Relaxed structures from a DFT study of gaseous GeH2I; name: iodogermyl radical

They can include metastable forms and fragments. An ion may have rearranged or come apart. Learned potentials proposed many of the starting structures.

The neutral form of GeH2I (1 Ge, 2 H and 1 I atoms, doublet), relaxed in ωB97X-D3(BJ):
4
pbc="F F F"
Ge -0.275 0.063 -0.445
H 0.851 -0.775 -1.081
H 0.145 1.539 -0.305
I -0.721 -0.826 1.831

The cation of GeH2I (1 Ge, 2 H and 1 I atoms, charge +1, singlet), relaxed in ωB97X-D3(BJ):
4
pbc="F F F"
Ge 0.126 0.078 -0.166
H 1.029 -0.881 -0.923
H 0.05 1.554 -0.513
I -1.205 -0.751 1.601

The anion of GeH2I (1 Ge, 2 H and 1 I atoms, charge -1, singlet), relaxed in ωB97X-D3(BJ):
4
pbc="F F F"
Ge -0.538 -0.017 -0.649
H 0.825 -0.822 -0.888
H 0.235 1.373 -0.466
I -0.522 -0.534 2.003
